Relaxed structures from a DFT study of Be on In's site in InAl7N8 (Cm)

They can include metastable forms and reference structures, such as a clean host or a free molecule. Learned potentials proposed many of the starting structures, and made any amorphous part.

A periodic cell (Al28BeIn3N32, charge -1), relaxed in HSE06:
64
Lattice="-5.0701 6.3149 5.4776 5.0701 6.3149 -5.4776 -5.1002 6.3149 -5.4806" pbc="T T T"
Al -0.034 11.083 -8.274
N -0.714 9.507 -7.459
Al -2.614 9.489 -7.32
Al -2.513 12.63 -7.31
N -0.593 12.63 -7.275
Al -2.614 15.771 -7.32
Be -5.085 6.315 -5.458
N -3.238 6.315 -5.474
Al -0.054 6.315 -5.452
N 1.874 6.315 -5.454
Al -5.114 9.392 -5.453
N -3.159 9.488 -5.463
In -0.01 9.48 -5.475
N 2.115 9.453 -5.466
In -5.095 12.63 -5.479
N -2.981 12.63 -5.472
N -3.158 15.772 -5.464
Al -5.114 15.867 -5.453
Al -0.026 12.63 -5.419
N -5.66 7.799 -4.594
Al 2.613 7.844 -4.562
Al -2.642 7.852 -4.56
N -5.66 17.46 -4.594
N -0.728 7.78 -4.494
N -5.737 10.906 -4.474
Al -2.544 11.053 -4.511
Al -2.544 14.207 -4.511
N -5.737 14.354 -4.474
N -0.656 11.171 -4.418
Al -0.026 4.752 -2.755
Al -5.105 7.861 -2.797
Al -0.026 7.878 -2.755
N -3.188 4.721 -2.71
N 1.911 4.764 -2.745
N -3.189 7.909 -2.711
N 1.91 7.866 -2.746
Al -5.106 11.033 -2.716
N -3.172 11.051 -2.696
Al -5.106 14.227 -2.717
N -3.172 14.208 -2.695
Al -0.015 11.107 -2.635
N -0.706 6.315 -1.963
N -5.785 9.437 -1.982
Al -2.499 3.163 -1.83
N -0.578 3.169 -1.823
Al -2.603 6.315 -1.831
Al -2.499 9.467 -1.83
N -0.578 9.461 -1.822
Al -7.679 12.63 -1.776
N -5.719 12.63 -1.814
Al -2.523 12.63 -1.768
N -0.618 12.63 -1.703
N -3.133 6.315 0.036
In -5.079 9.465 0.002
N -2.954 9.492 0.011
Al -7.712 11.093 0.919
Al -2.457 11.101 0.916
Al -2.525 4.718 0.965
Al -2.525 7.912 0.965
N -5.798 11.164 0.983
N -5.727 7.774 1.06
N -3.166 4.741 2.767
Al -5.085 7.837 2.843
N -3.166 7.889 2.766

A periodic cell (Al28BeIn3N32, net moment 1 μB), relaxed in HSE06:
64
Lattice="-5.0701 6.3149 5.4776 5.0701 6.3149 -5.4776 -5.1002 6.3149 -5.4806" pbc="T T T"
Al -0.035 11.088 -8.268
N -0.715 9.511 -7.464
Al -2.612 9.486 -7.317
Al -2.514 12.629 -7.306
N -0.592 12.629 -7.276
Al -2.611 15.772 -7.317
N -2.949 6.314 -5.467
Al -0.041 6.314 -5.454
N 1.887 6.314 -5.452
Be 4.675 6.314 -5.459
Al -5.117 9.394 -5.459
N -3.16 9.489 -5.459
In -0.008 9.496 -5.483
N 2.112 9.451 -5.462
In -5.097 12.629 -5.478
N -2.985 12.629 -5.473
N -3.16 15.769 -5.458
Al -5.117 15.864 -5.46
Al -0.024 12.629 -5.417
N -5.671 7.78 -4.604
N -5.671 17.478 -4.604
N -0.704 7.786 -4.495
Al -2.597 7.93 -4.511
Al 2.577 7.859 -4.546
N -5.737 10.899 -4.477
Al -2.543 11.063 -4.512
Al -2.542 14.195 -4.512
N -5.737 14.359 -4.477
N -0.656 11.174 -4.411
Al -5.106 7.854 -2.791
N -3.189 4.715 -2.706
Al -0.019 4.752 -2.742
N 1.913 4.759 -2.739
N -3.189 7.913 -2.705
Al -0.02 7.876 -2.742
N 1.913 7.869 -2.739
Al -5.098 11.02 -2.726
N -3.169 11.049 -2.697
Al -5.097 14.238 -2.726
N -3.169 14.21 -2.698
Al -0.016 11.1 -2.634
N -0.706 6.314 -1.962
N -5.785 9.432 -1.987
Al -7.624 12.629 -1.865
Al -2.497 3.155 -1.821
N -0.577 3.167 -1.82
Al -2.599 6.314 -1.826
Al -2.497 9.473 -1.821
N -0.578 9.462 -1.821
N -5.694 12.629 -1.823
Al -2.557 12.629 -1.785
N -0.628 12.629 -1.683
N -3.132 6.314 0.035
In -5.078 9.447 -0.005
N -2.958 9.491 0.015
Al -2.493 11.084 0.93
Al -2.523 4.718 0.958
Al -2.523 7.91 0.958
Al -7.666 11.014 0.967
N -5.773 11.158 0.983
N -5.726 7.769 1.067
N -3.166 4.743 2.765
Al -5.086 7.844 2.843
N -3.166 7.886 2.765

A periodic cell (Al28BeIn3N32, charge +1), relaxed in HSE06:
64
Lattice="-5.0701 6.3149 5.4776 5.0701 6.3149 -5.4776 -5.1002 6.3149 -5.4806" pbc="T T T"
N -0.751 11.803 -9.85
N -0.752 13.455 -9.849
Al -0.028 11.175 -8.167
N -0.699 9.539 -7.497
Al -2.591 9.495 -7.355
Al -2.592 15.768 -7.355
Al -2.515 12.632 -7.275
N -0.595 12.631 -7.124
N -3.16 9.483 -5.476
In 0.01 9.479 -5.493
In -5.101 12.633 -5.474
N -3.161 15.78 -5.476
N 2.163 9.402 -5.445
N -2.997 12.631 -5.447
Al -2.645 7.843 -4.559
N -0.746 7.788 -4.523
Al 2.508 7.754 -4.533
N -5.726 10.872 -4.488
Al -2.522 11.065 -4.497
Al -2.522 14.198 -4.498
N -5.727 14.393 -4.487
N -0.642 11.15 -4.41
Al -0.043 4.776 -2.79
Al -0.043 7.857 -2.789
N -3.199 4.729 -2.711
N 1.879 4.776 -2.721
Al -5.098 7.771 -2.689
N -3.199 7.904 -2.709
N 1.879 7.857 -2.721
Al -5.085 11.022 -2.726
N -3.163 11.049 -2.701
Al 0.004 11.103 -2.653
Al -5.084 14.24 -2.725
N -3.162 14.214 -2.702
N -0.711 6.316 -1.959
N -5.77 9.408 -2.021
N -5.726 12.631 -1.867
Al -2.509 3.153 -1.829
N -0.583 3.176 -1.847
Al -2.595 6.316 -1.819
Al -2.51 9.48 -1.829
N -0.584 9.457 -1.847
Al -7.659 12.631 -1.819
Al -2.534 12.631 -1.777
N -0.602 12.632 -1.723
Al 0.088 3.298 -0.134
Al 0.085 9.34 -0.132
In -5.062 9.469 -0.016
N -2.909 9.546 0.033
N -8.307 12.632 -0.037
Al -5.179 12.632 -0.022
N -3.288 12.631 -0.022
Al -5.065 6.316 0.13
N -3.1 6.317 0.053
Al -7.714 11.104 0.917
Al -2.562 11.193 0.945
Al -2.523 4.698 0.965
Al -2.524 7.935 0.965
N -5.816 11.16 0.954
N -5.712 7.797 1.067
N -3.156 4.732 2.756
Al -5.066 7.845 2.824
N -3.155 7.901 2.757
Be -4.936 6.316 5.307

A periodic cell (Al28BeIn3N32, charge +3), relaxed in HSE06 with forces of up to 0.26 eV/Å left:
64
Lattice="-5.0701 6.3149 5.4776 5.0701 6.3149 -5.4776 -5.1002 6.3149 -5.4806" pbc="T T T"
Be -0.43 12.63 -10.488
Al -0.065 11.089 -8.207
N -0.743 9.527 -7.441
Al -2.607 9.52 -7.315
Al -2.545 12.63 -7.304
N -0.621 12.63 -7.254
Al -2.608 15.74 -7.315
N 2.078 9.434 -5.491
N -3.183 9.467 -5.466
In -0.03 9.47 -5.494
In -5.086 12.63 -5.487
N -2.982 12.63 -5.469
N -3.183 15.793 -5.466
Al -0.11 6.315 -5.379
N 1.824 6.315 -5.437
Al -0.024 12.63 -5.425
N -5.754 7.826 -4.514
N -0.777 7.784 -4.482
Al 2.517 7.876 -4.53
N -5.748 10.889 -4.533
Al -2.557 11.074 -4.517
Al -2.557 14.186 -4.518
N -5.748 14.371 -4.532
N -5.754 17.434 -4.513
Al -2.61 8.01 -4.448
N -0.66 11.182 -4.391
Al -5.145 10.92 -2.801
Al 0.157 10.876 -2.795
Al -5.145 14.34 -2.801
N -3.219 4.712 -2.701
Al -0.052 4.778 -2.723
N 1.86 4.76 -2.733
Al -5.135 7.856 -2.73
N -3.219 7.918 -2.701
Al -0.052 7.853 -2.723
N 1.86 7.87 -2.733
N -3.226 11.025 -2.731
N -3.225 14.235 -2.732
Al -7.475 12.63 -2.083
N -5.813 9.419 -1.964
N -0.744 6.315 -1.95
N -5.542 12.63 -1.861
Al -2.522 3.128 -1.825
N -0.589 3.128 -1.823
Al -2.625 6.315 -1.827
Al -2.522 9.502 -1.825
N -0.589 9.502 -1.822
Al -3.316 12.63 -1.813
N -8.325 12.631 -0.359
Al -0.038 3.06 0.025
N -3.149 6.315 0.018
In -5.1 9.475 -0.018
N -2.992 9.511 -0.013
Al -0.038 9.57 0.025
Al -2.509 4.703 0.861
Al -2.509 7.927 0.861
Al -2.553 11.07 0.947
Al -7.68 10.934 1.031
N -5.846 11.161 0.996
N -5.73 7.764 1.086
N -3.077 4.714 2.688
N -3.078 7.916 2.688
Al -4.913 8.071 2.681
N -4.429 6.314 4.717

A periodic cell (Al28BeIn3N32, charge +3, net moment 2 μB), relaxed in DD-RSH-CAM:
64
Lattice="-5.0701 6.3149 5.4776 5.0701 6.3149 -5.4776 -5.1002 6.3149 -5.4806" pbc="T T T"
Be -0.448 12.63 -10.486
Al -0.066 11.09 -8.226
N -0.752 9.528 -7.46
Al -2.612 9.529 -7.309
Al -2.543 12.63 -7.302
N -0.62 12.63 -7.264
Al -2.612 15.731 -7.309
N 2.074 9.445 -5.493
N -3.184 9.478 -5.467
In -0.033 9.467 -5.519
In -5.093 12.63 -5.487
N -2.986 12.63 -5.467
N -3.183 15.782 -5.467
Al -0.118 6.315 -5.367
N 1.812 6.315 -5.44
Al -0.028 12.63 -5.429
N -5.769 7.815 -4.532
N -0.748 7.798 -4.474
Al 2.503 7.879 -4.536
Al -2.593 7.988 -4.49
N -5.756 10.887 -4.535
Al -2.567 11.071 -4.521
Al -2.567 14.189 -4.521
N -5.756 14.373 -4.535
N -5.769 17.446 -4.532
N -0.667 11.176 -4.404
Al 0.151 10.792 -2.842
Al -5.155 10.922 -2.808
Al -5.155 14.338 -2.808
N -3.222 4.715 -2.727
Al -0.054 4.788 -2.724
N 1.857 4.761 -2.733
Al -0.054 7.843 -2.724
Al -5.136 7.856 -2.749
N -3.222 7.915 -2.727
N 1.857 7.869 -2.733
N -3.239 11.027 -2.73
N -3.239 14.234 -2.73
N -0.748 6.315 -1.95
N -5.822 9.417 -1.982
Al -7.506 12.63 -2.021
N -5.571 12.63 -1.858
Al -2.535 3.142 -1.835
N -0.602 3.148 -1.823
Al -2.63 6.315 -1.842
Al -2.535 9.488 -1.835
N -0.602 9.483 -1.823
Al -3.332 12.63 -1.812
N -9.312 12.63 -0.664
N -8.158 12.63 -0.104
Al -0.038 3.057 0.02
N -3.153 6.315 0.014
In -5.103 9.478 -0.041
N -2.996 9.5 -0.015
Al -0.038 9.573 0.02
Al -2.512 4.71 0.865
Al -2.512 7.921 0.865
Al -2.567 11.066 0.941
Al -7.663 10.957 0.988
N -5.818 11.147 1.003
N -5.737 7.769 1.074
Al -4.92 8.154 2.635
N -3.102 4.727 2.711
N -3.102 7.903 2.711

A periodic cell (Al28BeIn3N32, charge +2, net moment 1 μB), relaxed in DD-RSH-CAM:
64
Lattice="-5.0701 6.3149 5.4776 5.0701 6.3149 -5.4776 -5.1002 6.3149 -5.4806" pbc="T T T"
N -0.836 11.929 -9.732
N -0.835 13.333 -9.733
Al 0.003 11.17 -8.102
N -0.699 9.544 -7.503
Al -2.583 9.495 -7.37
Al -2.583 15.768 -7.37
Al -2.522 12.632 -7.265
N -0.592 12.631 -7.103
N 2.151 9.406 -5.452
N -3.149 9.49 -5.483
In -0.007 9.485 -5.49
In -5.105 12.631 -5.474
N -3.149 15.773 -5.483
N -3 12.631 -5.444
Al 2.438 7.768 -4.554
Al -2.63 7.854 -4.56
N -0.741 7.779 -4.528
N -5.726 10.877 -4.486
Al -2.511 11.075 -4.493
Al -2.511 14.187 -4.493
N -5.726 14.386 -4.486
N -0.639 11.157 -4.399
Al -0.047 4.787 -2.796
Al -0.047 7.845 -2.796
N -3.193 4.733 -2.719
N 1.884 4.778 -2.733
N -3.193 7.9 -2.719
N 1.884 7.855 -2.733
Al -5.079 11.017 -2.727
N -3.157 11.048 -2.704
Al 0.014 11.089 -2.657
Al -5.079 14.246 -2.727
N -3.157 14.215 -2.704
Al -5.067 7.777 -2.625
N -0.71 6.316 -1.962
N -5.769 9.404 -2.026
N -0.58 3.186 -1.852
N -0.581 9.447 -1.851
N -5.724 12.631 -1.873
Al -2.508 3.152 -1.83
Al -2.586 6.316 -1.816
Al -2.508 9.481 -1.83
Al -7.646 12.631 -1.836
Al -2.548 12.631 -1.787
N -0.601 12.631 -1.711
Al 0.133 3.411 -0.184
Al 0.133 9.222 -0.184
In -5.077 9.463 -0.013
N -2.919 9.542 0.025
N -8.328 12.631 -0.036
Al -5.187 12.632 -0.039
N -3.297 12.631 -0.034
Al -5.06 6.316 0.144
N -3.099 6.316 0.052
Al -7.7 11.094 0.917
N -5.811 11.169 0.949
Al -2.632 11.179 0.924
Al -2.522 4.699 0.96
Al -2.522 7.934 0.96
N -5.708 7.791 1.079
N -3.151 4.733 2.755
Al -5.056 7.859 2.821
N -3.15 7.9 2.755
Be -4.889 6.317 5.227

A periodic cell (Al28BeIn3N32, charge +1), relaxed in DD-RSH-CAM:
64
Lattice="-5.0701 6.3149 5.4776 5.0701 6.3149 -5.4776 -5.1002 6.3149 -5.4806" pbc="T T T"
N -0.761 11.803 -9.834
N -0.761 13.456 -9.834
Al -0.027 11.18 -8.161
N -0.704 9.543 -7.499
Al -2.593 9.495 -7.359
Al -2.593 15.767 -7.359
Al -2.521 12.631 -7.268
N -0.6 12.631 -7.123
N -3.159 9.485 -5.477
In 0.005 9.48 -5.492
N -3.159 15.778 -5.477
N 2.161 9.403 -5.445
N -3 12.631 -5.441
Al -2.636 7.843 -4.562
N -0.74 7.784 -4.52
Al 2.507 7.752 -4.534
N -5.725 10.873 -4.487
Al -2.518 11.068 -4.496
Al -2.518 14.195 -4.496
N -5.725 14.39 -4.487
N -0.641 11.155 -4.408
Al -0.042 4.779 -2.788
Al -0.042 7.854 -2.788
N -3.199 4.731 -2.714
N 1.88 4.778 -2.723
Al -5.097 7.767 -2.684
N -3.199 7.902 -2.715
N 1.88 7.855 -2.723
Al -5.085 11.015 -2.725
N -3.163 11.047 -2.703
Al 0.005 11.102 -2.654
Al -5.085 14.247 -2.725
N -3.163 14.215 -2.703
N -0.716 6.316 -1.964
N -5.775 9.404 -2.023
N -5.723 12.631 -1.869
Al -2.511 3.154 -1.828
N -0.585 3.178 -1.847
Al -2.597 6.317 -1.821
Al -2.511 9.479 -1.828
N -0.585 9.455 -1.847
Al -7.656 12.632 -1.818
Al -2.536 12.631 -1.777
N -0.603 12.631 -1.728
Al 0.099 3.326 -0.147
Al 0.098 9.309 -0.146
In -0.004 6.317 0
In -5.065 9.468 -0.015
N -2.909 9.544 0.032
N -8.299 12.631 -0.035
Al -5.178 12.631 -0.023
N -3.287 12.631 -0.021
Al -5.071 6.316 0.127
N -3.103 6.316 0.052
Al -7.706 11.105 0.915
Al -2.563 11.195 0.944
Al -2.522 4.698 0.964
Al -2.522 7.935 0.964
N -5.81 11.163 0.957
N -5.712 7.793 1.069
N -3.154 4.733 2.756
Al -5.065 7.846 2.824
N -3.154 7.9 2.756
Be -4.944 6.317 5.321

A periodic cell (Al28BeIn3N32, charge -1), relaxed in DD-RSH-CAM:
64
Lattice="-5.0701 6.3149 5.4776 5.0701 6.3149 -5.4776 -5.1002 6.3149 -5.4806" pbc="T T T"
Al -0.034 11.083 -8.274
N -0.715 9.507 -7.462
Al -2.613 9.489 -7.321
Al -2.513 12.63 -7.309
N -0.594 12.63 -7.275
Al -2.613 15.771 -7.322
Be -5.085 6.315 -5.458
N -3.233 6.315 -5.474
N 1.876 6.314 -5.454
Al -5.114 9.392 -5.453
N -3.157 9.488 -5.463
In -0.012 9.48 -5.475
N 2.115 9.453 -5.466
In -5.098 12.63 -5.478
N -2.981 12.63 -5.471
N -3.156 15.772 -5.464
Al -5.114 15.867 -5.453
Al -0.052 6.315 -5.45
Al -0.027 12.63 -5.417
N -5.662 7.801 -4.592
Al 2.612 7.845 -4.563
Al -2.639 7.852 -4.559
N -5.662 17.458 -4.592
N -0.726 7.778 -4.493
N -5.738 10.903 -4.473
Al -2.543 11.055 -4.511
Al -2.543 14.205 -4.511
N -5.739 14.356 -4.473
N -0.658 11.173 -4.418
Al -0.027 4.753 -2.754
Al -5.104 7.861 -2.796
Al -0.027 7.877 -2.754
N -3.188 4.722 -2.71
N 1.911 4.764 -2.744
N -3.189 7.908 -2.711
N 1.91 7.866 -2.745
Al -5.107 11.031 -2.718
N -3.172 11.051 -2.696
Al -5.107 14.228 -2.718
N -3.172 14.209 -2.696
Al -0.015 11.107 -2.637
N -0.706 6.315 -1.965
N -5.785 9.438 -1.984
Al -2.499 3.163 -1.829
N -0.58 3.169 -1.823
Al -2.602 6.315 -1.832
Al -2.499 9.466 -1.83
N -0.58 9.461 -1.823
Al -7.678 12.63 -1.777
N -5.719 12.63 -1.813
Al -2.525 12.63 -1.769
N -0.619 12.63 -1.707
N -3.132 6.315 0.036
In -5.082 9.465 0.002
N -2.954 9.492 0.011
Al -7.709 11.093 0.92
Al -2.458 11.099 0.915
Al -2.524 4.716 0.966
Al -2.524 7.914 0.965
N -5.796 11.167 0.985
N -5.728 7.772 1.06
N -3.166 4.741 2.767
Al -5.085 7.838 2.841
N -3.166 7.89 2.766

A periodic cell (Al28BeIn3N32, net moment 1 μB), relaxed in DD-RSH-CAM:
64
Lattice="-5.0701 6.3149 5.4776 5.0701 6.3149 -5.4776 -5.1002 6.3149 -5.4806" pbc="T T T"
Al -0.036 11.088 -8.268
N -0.715 9.511 -7.467
Al -2.611 9.486 -7.319
Al -2.513 12.629 -7.304
N -0.593 12.629 -7.276
Al -2.61 15.772 -7.318
N -2.93 6.314 -5.468
Al -0.035 6.314 -5.451
N 1.891 6.314 -5.453
Be 4.663 6.314 -5.459
Al -5.118 9.393 -5.459
N -3.159 9.488 -5.459
In -0.01 9.496 -5.482
N 2.112 9.453 -5.463
In -5.1 12.629 -5.478
N -2.985 12.629 -5.473
N -3.159 15.771 -5.458
Al -5.119 15.864 -5.459
Al -0.025 12.629 -5.415
N -5.674 7.781 -4.603
N -5.674 17.476 -4.602
N -0.702 7.783 -4.494
Al -2.59 7.935 -4.506
Al 2.575 7.861 -4.546
N -5.738 10.896 -4.476
Al -2.542 11.065 -4.512
Al -2.542 14.193 -4.512
N -5.738 14.361 -4.476
N -0.658 11.177 -4.41
Al -5.107 7.854 -2.791
N -3.189 4.716 -2.706
Al -0.02 4.753 -2.742
N 1.913 4.759 -2.738
N -3.19 7.912 -2.706
Al -0.02 7.875 -2.742
N 1.912 7.869 -2.737
Al -5.098 11.018 -2.727
N -3.17 11.048 -2.698
Al -5.098 14.24 -2.727
N -3.17 14.211 -2.699
Al -0.017 11.099 -2.635
N -0.706 6.314 -1.964
N -5.785 9.432 -1.989
Al -7.62 12.629 -1.873
Al -2.497 3.155 -1.82
N -0.579 3.167 -1.821
Al -2.598 6.314 -1.826
Al -2.497 9.473 -1.82
N -0.579 9.461 -1.821
N -5.693 12.629 -1.822
Al -2.56 12.629 -1.787
N -0.631 12.629 -1.686
N -3.131 6.314 0.036
In -5.08 9.447 -0.004
N -2.958 9.49 0.014
Al -2.495 11.082 0.931
Al -2.522 4.715 0.958
Al -2.523 7.913 0.958
Al -7.66 11.009 0.971
N -5.771 11.161 0.984
N -5.728 7.766 1.068
N -3.166 4.742 2.765
Al -5.087 7.845 2.842
N -3.166 7.886 2.765

A periodic cell (Al28BeIn3N32, charge +3), relaxed in DD-RSH-CAM:
64
Lattice="-5.0701 6.3149 5.4776 5.0701 6.3149 -5.4776 -5.1002 6.3149 -5.4806" pbc="T T T"
Be -0.416 12.63 -10.478
Al -0.067 11.086 -8.208
N -0.745 9.525 -7.444
Al -2.607 9.52 -7.318
Al -2.542 12.63 -7.304
N -0.619 12.63 -7.255
Al -2.606 15.74 -7.318
N 2.079 9.433 -5.49
N -3.179 9.468 -5.465
In -0.029 9.47 -5.499
In -5.092 12.63 -5.488
N -2.985 12.63 -5.471
N -3.179 15.792 -5.465
Al -0.117 6.315 -5.376
N 1.812 6.315 -5.441
Al -0.024 12.63 -5.422
N -5.758 7.825 -4.512
N -0.772 7.787 -4.48
Al 2.514 7.871 -4.532
N -5.751 10.887 -4.534
Al -2.557 11.079 -4.517
Al -2.557 14.181 -4.518
N -5.751 14.373 -4.534
N -5.758 17.435 -4.512
Al -2.6 8.019 -4.442
N -0.661 11.179 -4.395
Al -5.148 10.919 -2.807
Al 0.157 10.861 -2.808
Al -5.148 14.341 -2.806
N -3.22 4.712 -2.702
Al -0.05 4.78 -2.723
N 1.86 4.76 -2.731
Al -5.137 7.859 -2.73
N -3.22 7.919 -2.702
Al -0.051 7.851 -2.723
N 1.86 7.87 -2.731
N -3.232 11.023 -2.733
N -3.232 14.237 -2.733
Al -7.486 12.63 -2.075
N -0.742 6.315 -1.952
N -5.815 9.42 -1.967
N -5.544 12.63 -1.865
Al -2.523 3.126 -1.822
N -0.59 3.13 -1.822
Al -2.622 6.315 -1.827
Al -2.523 9.504 -1.822
N -0.589 9.501 -1.822
Al -3.334 12.63 -1.818
N -8.304 12.632 -0.348
Al -0.037 3.06 0.027
N -3.147 6.315 0.018
In -5.099 9.476 -0.022
N -2.991 9.513 -0.013
Al -0.038 9.571 0.027
Al -2.509 4.7 0.862
Al -2.509 7.931 0.862
Al -2.556 11.074 0.946
Al -7.669 10.925 1.036
N -5.842 11.158 0.998
N -5.731 7.767 1.081
N -3.081 4.714 2.687
N -3.082 7.916 2.687
Al -4.913 8.086 2.669
N -4.398 6.314 4.745
